Relaxed point defects in AlLiN4Be4 (P-3m1)

Each is one defect in a periodic cell, named by the atoms that it adds and removes. Nearby atoms may have rearranged, and its site needn't be the most stable one. Unless it was free, the lattice is the bulk crystal's, which may come from another functional.

One N vacancy (Al12Be48Li12N47, charge +3), loosely relaxed in r2SCAN:
119
Lattice="0 0 9.8409 8.6002 4.9653 0 0 9.9306 0" pbc="T T T"
Li 5.724 4.944 0.029
Li 1.447 7.466 0.031
Li 4.278 7.452 0.029
Li 2.877 9.91 0.031
Li 4.322 12.417 0.031
Li 7.154 12.432 0.031
Li 1.569 2.406 0.08
Al 2.881 4.975 0.06
Li 0 5.122 0.08
Li 7.033 7.37 0.078
Al 0.002 9.912 0.062
Al 5.717 9.941 0.06
N 0.001 1.62 1.343
N 1.466 4.157 1.344
N 7.137 9.122 1.342
N 4.252 4.163 1.371
N 7.212 4.168 1.372
N 0.001 6.625 1.388
N 2.864 6.567 1.372
N 5.731 6.619 1.388
N 1.39 9.133 1.372
N 4.35 9.128 1.372
N 5.737 11.533 1.371
N 2.871 11.585 1.389
Be 0.001 3.311 1.528
Be 5.733 3.311 1.611
Be 2.868 8.276 1.612
Be 2.872 3.248 1.716
Be 1.382 5.83 1.716
Be 4.353 5.824 1.718
Be 7.111 5.82 1.714
Be 0 8.217 1.721
Be 5.729 8.214 1.714
Be 1.491 10.785 1.716
Be 4.249 10.789 1.72
Be 7.219 10.795 1.716
Be 1.491 4.175 3.103
Be 4.227 4.177 3.101
Be 7.238 4.179 3.102
Be 2.867 6.541 3.101
Be 0 6.63 3.059
Be 5.727 6.618 3.059
Be 8.598 6.555 3.101
Be 1.367 9.148 3.101
Be 4.372 9.143 3.102
Be 7.113 9.135 3.102
Be 5.738 11.508 3.102
Be 2.876 11.582 3.06
N 1.47 0.862 3.69
N 2.856 3.263 3.688
N 5.731 3.314 3.703
N 1.389 5.813 3.689
N 4.342 5.816 3.684
N 7.128 5.821 3.689
N 0.003 8.23 3.684
N 5.742 8.229 3.688
N 2.866 8.275 3.703
N 4.262 10.782 3.683
N 7.213 10.775 3.69
N 0.002 3.308 3.787
Al 1.488 2.453 4.872
Al 5.708 4.948 4.906
Al 0.001 5.025 4.866
Li 2.881 4.974 4.92
Al 4.274 7.436 4.902
Al 7.113 7.418 4.865
Al 1.438 7.479 4.905
Li 0.001 9.914 4.919
Al 2.893 9.915 4.902
Li 5.719 9.94 4.918
Al 4.326 12.4 4.903
Al 7.163 12.445 4.9
N 5.719 6.613 6.111
N 2.884 11.576 6.114
N 8.599 11.605 6.11
N 4.336 4.1 6.155
N 7.117 4.123 6.156
N 2.855 6.672 6.155
N 1.487 9.091 6.155
N 4.263 9.066 6.156
N 5.749 11.639 6.154
N -0.001 1.717 6.271
N 1.379 4.109 6.268
N 7.222 9.073 6.27
Be 0.001 3.31 6.538
Be 2.936 3.298 6.706
Be 4.213 5.741 6.733
Be 7.121 5.738 6.707
Be 1.458 5.862 6.705
Be 5.665 8.266 6.706
Be 0.002 8.377 6.734
Be 1.477 10.703 6.707
Be 4.39 10.708 6.734
Be 7.14 10.825 6.707
Be 5.732 3.312 6.782
Be 2.868 8.275 6.783
Be 0 1.384 7.943
Be 1.665 4.273 7.944
Be 6.933 9.239 7.942
Be 4.361 4.116 8.153
Be 2.878 6.686 8.153
Be 1.487 9.062 8.153
Be 4.24 9.081 8.152
Be 5.724 11.652 8.153
Be 7.116 14.026 8.151
Be 5.706 6.604 8.266
Be 2.895 11.57 8.266
Be 8.599 11.62 8.263
N 1.398 0.829 8.477
N 2.845 3.339 8.476
N 5.732 3.312 8.468
N 1.446 5.761 8.475
N 4.246 5.762 8.48
N 7.201 5.797 8.477
N 0 8.338 8.481
N 2.868 8.274 8.468
N 5.754 8.304 8.477
N 4.354 10.728 8.481
N 7.152 10.727 8.476

One N vacancy (Al12Be48Li12N47, charge -1), loosely relaxed in r2SCAN:
119
Lattice="0 0 9.8409 8.6002 4.9653 0 0 9.9306 0" pbc="T T T"
Li 5.705 4.968 -0.001
Li 4.288 7.423 0
Li 4.312 12.391 -0.001
Li 1.67 2.337 0.079
Li 6.936 7.311 0.08
Li 8.595 10.213 0.08
Be 0.006 3.317 0.975
N 0.002 1.577 1.339
N 1.508 4.182 1.347
N 7.099 9.146 1.342
N 4.272 4.162 1.377
N 0.002 6.643 1.398
N 2.874 6.586 1.377
N 5.718 6.612 1.398
N 1.4 9.118 1.375
N 4.333 9.128 1.375
N 2.886 11.577 1.398
N 5.729 11.55 1.376
N 7.204 14.085 1.376
Be 5.735 3.311 1.575
Be 2.868 8.278 1.575
Be 2.887 3.26 1.748
Be 1.4 5.838 1.749
Be 4.338 5.815 1.695
Be 7.114 5.804 1.744
Be 0.001 8.235 1.691
Be 5.717 8.224 1.745
Be 1.49 10.768 1.748
Be 4.265 10.78 1.692
Be 7.203 10.803 1.748
Be 0 1.669 3.042
Be 1.426 4.135 3.047
Be 7.178 9.097 3.044
Be 4.248 4.175 3.119
Be 0.001 6.649 3.066
Be 2.875 6.559 3.119
Be 5.714 6.61 3.066
Be 1.376 9.132 3.119
Be 4.356 9.142 3.119
Be 5.728 11.524 3.119
Be 2.891 11.573 3.066
Be 7.228 14.098 3.12
N 0.001 3.309 3.702
N 2.874 3.251 3.658
N 1.386 5.831 3.658
N 4.341 5.816 3.713
N 7.113 5.818 3.659
N 0.002 8.233 3.713
N 5.728 8.218 3.66
N 1.489 10.784 3.659
N 4.263 10.781 3.714
N 7.215 10.795 3.658
N 5.733 3.312 3.75
N 2.868 8.276 3.751
Li 0.001 0.027 4.884
Al 1.413 2.496 4.878
Al 0 4.942 4.873
Li 2.844 4.953 4.884
Al 5.746 4.972 4.95
Al 4.313 7.457 4.95
Al 7.189 7.462 4.879
Al 2.856 9.937 4.948
Li 5.758 9.919 4.884
Al 7.166 12.401 4.947
Al 4.287 2.493 4.951
Al 1.435 7.433 4.951
N 0.001 1.701 6.032
N 1.393 4.117 6.021
N 7.208 9.082 6.026
N 2.866 1.655 6.147
N 5.736 6.623 6.144
N 8.599 11.583 6.146
N 4.325 4.104 6.185
N 7.125 4.13 6.183
N 2.852 6.661 6.185
N 1.477 9.097 6.183
N 4.273 9.07 6.182
N 5.749 11.628 6.183
Be 1.297 0.855 6.746
Be 0.004 3.316 6.675
Be 4.215 5.743 6.737
Be 7.303 5.82 6.745
Be 0 8.373 6.738
Be 5.831 8.384 6.748
Be 7.122 10.622 6.747
Be 4.386 10.708 6.739
Be 5.732 3.311 6.795
Be 2.761 3.42 6.753
Be 1.475 5.649 6.753
Be 2.867 8.275 6.795
Be 4.314 4.094 8.122
Be 7.117 4.145 8.125
Be 2.835 6.656 8.122
Be 1.481 9.11 8.121
Be 4.284 9.058 8.124
Be 5.763 11.622 8.121
Be 0.002 6.63 8.175
Be 5.727 6.616 8.177
Be 2.873 11.582 8.176
Be 8.599 6.962 8.335
Be 1.106 3.949 8.378
Be 7.471 8.927 8.351
N 1.367 0.878 8.483
N 2.785 3.34 8.486
N 1.418 5.709 8.486
N 4.238 5.758 8.47
N 7.234 5.844 8.481
N 0 8.348 8.47
N 2.867 8.276 8.467
N 5.812 8.306 8.484
N 4.36 10.724 8.47
N 7.181 10.678 8.483
N 5.733 13.239 8.467
Al 0 0.063 9.836
Al 2.809 4.932 9.836
Li 1.42 7.47 9.839
Li 2.895 9.932 9.839
Al 5.79 9.902 9.834
Li 7.181 12.437 9.839

One N vacancy (Al12Be48Li12N47, atomic moments summing to 0.5 μB), loosely relaxed in r2SCAN:
119
Lattice="0 0 9.8409 8.6002 4.9653 0 0 9.9306 0" pbc="T T T"
Al 0.001 0.052 0.004
Li 1.591 2.387 0.047
Al 2.823 4.941 0.007
Li 5.715 4.972 0.006
Li 4.297 7.429 0.007
Li 7.013 7.358 0.043
Li 1.421 7.461 0.006
Li 2.885 9.937 0.006
Al 5.779 9.907 0.001
Li 8.597 10.118 0.048
Li 4.304 12.396 0.007
Li 7.181 12.426 0.006
Be 0.003 3.314 1.206
N 0.002 1.592 1.357
N 1.493 4.173 1.362
N 4.265 4.161 1.372
N 7.206 4.161 1.372
N 0.002 6.632 1.393
N 2.869 6.579 1.373
N 5.728 6.617 1.393
N 1.398 9.125 1.372
N 4.341 9.127 1.371
N 7.111 9.138 1.357
N 5.734 11.543 1.372
N 2.876 11.582 1.394
Be 5.735 3.31 1.577
Be 2.869 8.277 1.577
Be 2.879 3.257 1.734
Be 1.393 5.831 1.735
Be 4.344 5.818 1.698
Be 7.116 5.813 1.73
Be 0.001 8.229 1.696
Be 5.725 8.221 1.73
Be 1.488 10.777 1.733
Be 4.259 10.783 1.696
Be 7.211 10.797 1.733
Be 0 1.638 3.078
Be 1.451 4.15 3.08
Be 4.241 4.174 3.111
Be 0.001 6.638 3.066
Be 2.872 6.553 3.111
Be 5.723 6.615 3.067
Be 1.373 9.138 3.112
Be 4.362 9.141 3.112
Be 7.154 9.112 3.079
Be 5.732 11.519 3.112
Be 2.882 11.579 3.066
Be 7.232 14.103 3.112
N 1.482 0.857 3.679
N 2.867 3.255 3.677
N 5.733 3.313 3.74
N 1.387 5.824 3.678
N 4.342 5.815 3.702
N 7.119 5.82 3.679
N 0.002 8.232 3.702
N 5.734 8.222 3.679
N 2.867 8.275 3.741
N 4.263 10.78 3.701
N 7.215 10.787 3.678
N 0.001 3.309 3.754
Li 0.001 0.014 4.901
Al 1.433 2.486 4.899
Al 4.297 2.481 4.931
Al 0.002 4.963 4.895
Li 2.855 4.959 4.9
Al 5.733 4.969 4.933
Al 1.432 7.448 4.934
Al 4.303 7.446 4.93
Al 7.169 7.45 4.898
Al 2.869 9.933 4.929
Li 5.745 9.925 4.901
Al 7.168 12.415 4.928
N -0.001 1.706 6.137
N 1.389 4.115 6.123
N 5.732 6.622 6.143
N 7.211 9.079 6.133
N 2.869 11.585 6.143
N 8.598 11.587 6.142
N 4.332 4.104 6.172
N 7.122 4.123 6.17
N 2.856 6.666 6.173
N 1.48 9.091 6.171
N 4.265 9.069 6.171
N 5.745 11.634 6.171
Be 1.352 0.809 6.737
Be 0.004 3.314 6.684
Be 2.833 3.395 6.741
Be 1.49 5.724 6.741
Be 4.218 5.744 6.738
Be 7.247 5.771 6.738
Be 0.001 8.37 6.739
Be 5.758 8.359 6.739
Be 4.383 10.71 6.739
Be 7.108 10.696 6.738
Be 5.732 3.311 6.793
Be 2.866 8.275 6.793
Be 0 1.828 8.131
Be 4.332 4.101 8.136
Be 7.116 4.126 8.139
Be 2.851 6.667 8.136
Be 7.319 9.017 8.138
Be 1.482 9.092 8.136
Be 4.266 9.066 8.139
Be 5.747 11.633 8.136
Be 1.263 4.041 8.169
Be 0.001 6.634 8.203
Be 5.723 6.614 8.203
Be 2.876 11.58 8.203
N 1.378 0.853 8.475
N 2.813 3.345 8.477
N 1.436 5.73 8.477
N 4.242 5.76 8.475
N 7.223 5.819 8.474
N -0.001 8.343 8.473
N 2.866 8.276 8.469
N 5.784 8.31 8.475
N 4.356 10.726 8.473
N 7.163 10.699 8.475
N 5.733 13.239 8.469

One N vacancy (Al12Be48Li12N47, charge +2, atomic moments summing to 0.5 μB), loosely relaxed in r2SCAN:
119
Lattice="0 0 9.8409 8.6002 4.9653 0 0 9.9306 0" pbc="T T T"
Al 2.868 4.967 0.031
Li 5.722 4.955 0.018
Li 4.286 7.444 0.018
Li 1.438 7.464 0.019
Al 0.001 9.93 0.033
Li 2.879 9.92 0.019
Al 5.733 9.932 0.032
Li 4.316 12.41 0.019
Li 7.163 12.43 0.019
Li 1.548 2.417 0.056
Li 0 5.098 0.056
Li 7.053 7.382 0.055
N 0.001 1.617 1.345
N 1.468 4.158 1.345
N 7.134 9.123 1.345
N 4.253 4.161 1.369
N 7.211 4.168 1.37
N 0.001 6.625 1.387
N 2.864 6.569 1.369
N 5.731 6.62 1.387
N 1.392 9.133 1.369
N 4.348 9.126 1.37
N 5.738 11.535 1.369
N 2.871 11.585 1.387
Be 0.001 3.311 1.536
Be 5.734 3.311 1.599
Be 2.868 8.276 1.598
Be 2.871 3.25 1.714
Be 1.383 5.827 1.714
Be 4.35 5.822 1.709
Be 7.113 5.821 1.714
Be 0.001 8.221 1.709
Be 5.73 8.215 1.714
Be 1.489 10.786 1.714
Be 4.253 10.787 1.709
Be 7.218 10.793 1.714
Be 0.001 1.592 3.101
Be 1.49 4.172 3.101
Be 4.232 4.176 3.103
Be 7.234 4.18 3.103
Be 2.866 6.543 3.103
Be 0.001 6.627 3.061
Be 5.729 6.618 3.06
Be 1.368 9.144 3.103
Be 4.37 9.141 3.103
Be 7.113 9.136 3.1
Be 5.736 11.51 3.103
Be 2.873 11.584 3.061
N 1.472 0.861 3.69
N 2.857 3.262 3.691
N 5.733 3.311 3.711
N 1.387 5.81 3.691
N 4.343 5.817 3.688
N 7.129 5.826 3.69
N 0.001 8.229 3.685
N 5.744 8.227 3.69
N 2.866 8.275 3.711
N 4.26 10.782 3.685
N 7.214 10.776 3.69
N 0.001 3.31 3.761
Al 1.458 2.468 4.894
Al -0.001 4.994 4.893
Li 2.876 4.971 4.917
Al 5.719 4.954 4.911
Al 4.284 7.441 4.91
Al 7.142 7.435 4.893
Al 1.434 7.468 4.91
Li 0.001 9.92 4.917
Al 2.883 9.921 4.909
Li 5.724 9.937 4.917
Al 4.318 12.405 4.909
Al 7.166 12.433 4.909
N 0 6.629 6.12
N 5.728 6.618 6.121
N 2.874 11.583 6.121
N 0 1.713 6.235
N 1.383 4.109 6.233
N 4.339 4.105 6.158
N 7.12 4.12 6.158
N 2.858 6.671 6.158
N 1.483 9.087 6.158
N 4.261 9.071 6.158
N 7.217 9.075 6.234
N 5.744 11.637 6.158
Be -0.001 3.31 6.659
Be 2.913 3.334 6.719
Be 4.219 5.746 6.734
Be 7.164 5.74 6.719
Be 1.477 5.822 6.719
Be 5.686 8.3 6.719
Be 0.001 8.368 6.735
Be 1.436 10.706 6.719
Be 4.381 10.713 6.735
Be 7.122 10.787 6.718
Be 5.733 3.311 6.784
Be 2.867 8.276 6.784
Be 0 1.537 7.99
Be 1.534 4.196 7.99
Be 7.065 9.163 7.989
Be 4.355 4.112 8.146
Be 2.871 6.682 8.146
Be 1.485 9.069 8.147
Be 4.245 9.077 8.147
Be 5.73 11.648 8.146
Be 7.116 14.034 8.148
Be 0 6.645 8.249
Be 5.714 6.609 8.247
Be 2.888 11.574 8.249
N 1.392 0.831 8.475
N 2.843 3.344 8.475
N 5.733 3.31 8.466
N 1.45 5.756 8.475
N 4.247 5.763 8.477
N 7.208 5.796 8.475
N 0 8.337 8.478
N 2.867 8.276 8.466
N 5.757 8.31 8.475
N 4.354 10.728 8.478
N 7.149 10.722 8.475
